Cs2TlSb (Imm2)

The starting structure is a guess, made by putting other elements into another crystal's structure, and relaxing or resizing it with learned potentials.

Method
The geometry is from r2SCAN (our DFT code, 500 eV cutoff) under symmetry constraints. Single-point runs followed with the hybrid HSE06 (our DFT code) and r2SCAN+D3(BJ)-ATM+SOC (our DFT code). Values from PBEsol (our DFT code) follow a separate relaxation.

Computing times, on virtual CPUs of a shared AMD EPYC server
Method | k-points | One run
r2SCAN (our DFT code) | 7×7×7 | 66 s on 1 CPU
r2SCAN (VASP) | 7×7×7 | not given
PBEsol (our DFT code) | 7×7×7 | 39 s on 1 CPU
r2SCAN+D3(BJ)-ATM+SOC (our DFT code) | 7×7×7 | 2.2 min on 1 CPU
HSE06 (our DFT code) | 4×4×4 | 57 s on 1 CPU
HISS+SOC (our DFT code) | 4×4×4 | 2 min on 4 CPUs
One run is the wall time to compute the 4-atom cell from scratch, at fixed geometry with those k-points, plus any analysis of its bands, orbitals and charges, which differs between methods.

Structure
The crystal is orthorhombic (Imm2). Its primitive cell in extended XYZ format, in Å:
4
Lattice="-4.6543 0 0 0 -6.3622 0 -2.3271 3.1811 6.197" pbc="T T T"
Sb -2.327 0 3.287
Cs -4.654 0 0.077
Cs -4.654 -3.181 2.377
Tl -4.654 0 5.172

Stability
At 0 K, PBEsol finds no imaginary vibration at the zone centre.

Properties
Property | Method and value
Band gap (eV) | r2SCAN gives 0.30, HSE06 gives 0.49, PBEsol gives 0.09, r2SCAN+D3(BJ)-ATM+SOC gives 0.18
Formation energy (eV/atom) | r2SCAN gives −0.484, PBEsol gives −0.353
Volume per atom (Å³) | r2SCAN gives 45.88, PBEsol gives 43.20
Bulk modulus (GPa) | PBEsol gives 13
Harmonic-mean electron mass (m_e) | r2SCAN gives 0.981
Harmonic-mean hole mass (m_e) | r2SCAN gives 1.01
Shear modulus (GPa) | PBEsol gives 7
Debye temperature from elasticity (K) | PBEsol gives 106
Highest TO phonon at Γ (cm⁻¹) | PBEsol gives 119

In r2SCAN the gap is indirect; the valence edge is mainly Sb p and Tl p; the conduction edge is mainly Tl p.